Relaxed crystal structures

Ti4CrGa3 (I4/mcm), relaxed in r2SCAN:
{"group": "I4/mcm", "cell": {"a": 10.065, "c": 5.007}, "sites": [["Cr", "4b", 0, 0.5, 0.25], ["Ti", "16k", 0.0804, 0.224, 0], ["Ga", "4a", 0, 0, 0.25], ["Ga", "8h", 0.1595, 0.6595, 0]]}

Ti7CrGa8 (I4/mmm), relaxed in r2SCAN:
{"group": "I4/mmm", "cell": {"a": 7.92, "c": 7.862}, "sites": [["Cr", "2a", 0, 0, 0], ["Ti", "2b", 0, 0, 0.5], ["Ti", "4c", 0, 0.5, 0], ["Ti", "8h", 0.2503, 0.2503, 0], ["Ga", "16n", 0, 0.2484, 0.2492]]}

Ti3Cr2Ga3O (P63/mcm), relaxed in r2SCAN:
{"group": "P6_3/mcm", "cell": {"a": 7.517, "c": 5.006}, "sites": [["Cr", "4d", "1/3", "2/3", 0], ["Ti", "6g", 0.2307, 0, 0.25], ["Ga", "6g", 0.5902, 0, 0.25], ["O", "2b", 0, 0, 0]]}

Ti11CrGa6 (P-62m), relaxed in r2SCAN:
{"group": "P-62m", "cell": {"a": 7.801, "c": 5.447}, "sites": [["Cr", "1a", 0, 0, 0], ["Ti", "2c", "1/3", "2/3", 0], ["Ti", "3g", 0.3348, 0, 0.5], ["Ti", "6i", 0.6712, 0, 0.242], ["Ga", "3f", 0.3326, 0, 0], ["Ga", "1b", 0, 0, 0.5], ["Ga", "2d", "1/3", "2/3", 0.5]]}

Ti7CrGa4 (P63/mmc), relaxed in r2SCAN:
{"group": "P6_3/mmc", "cell": {"a": 8.98, "c": 5.473}, "sites": [["Cr", "2c", "1/3", "2/3", 0.25], ["Ti", "2a", 0, 0, 0], ["Ti", "6g", 0.5, 0, 0], ["Ti", "6h", 0.8349, 0.6698, 0.25], ["Ga", "2d", "1/3", "2/3", 0.75], ["Ga", "6h", 0.1689, 0.3378, 0.25]]}

Ti15CrGa8 (P-6m2), relaxed in r2SCAN:
{"group": "P-6m2", "cell": {"a": 9, "c": 5.467}, "sites": [["Cr", "1a", 0, 0, 0], ["Ti", "3j", 0.502, 0.498, 0], ["Ti", "1d", "1/3", "2/3", 0.5], ["Ti", "3k", 0.8337, 0.1663, 0.5], ["Ti", "2i", "2/3", "1/3", 0.2596], ["Ti", "6n", 0.1647, 0.8353, 0.2422], ["Ga", "1b", 0, 0, 0.5], ["Ga", "1c", "1/3", "2/3", 0], ["Ga", "3j", 0.8352, 0.1648, 0], ["Ga", "3k", 0.4995, 0.5005, 0.5]]}

Ti11CrGa6 (P-31m), relaxed in r2SCAN:
{"group": "P-31m", "cell": {"a": 7.779, "c": 5.425}, "sites": [["Cr", "1a", 0, 0, 0], ["Ti", "1b", 0, 0, 0.5], ["Ti", "2c", "1/3", "2/3", 0], ["Ti", "2d", "1/3", "2/3", 0.5], ["Ti", "6k", 0.3251, 0, 0.2301], ["Ga", "6k", 0.6607, 0, 0.2631]]}

Ti11CrGa6 (P-62m), relaxed in r2SCAN:
{"group": "P-62m", "cell": {"a": 7.814, "c": 5.515}, "sites": [["Ga", "1a", 0, 0, 0], ["Ti", "2c", "1/3", "2/3", 0], ["Ti", "3g", 0.3386, 0, 0.5], ["Ti", "6i", 0.6701, 0, 0.2476], ["Ga", "3f", 0.3309, 0, 0], ["Cr", "1b", 0, 0, 0.5], ["Ga", "2d", "1/3", "2/3", 0.5]]}
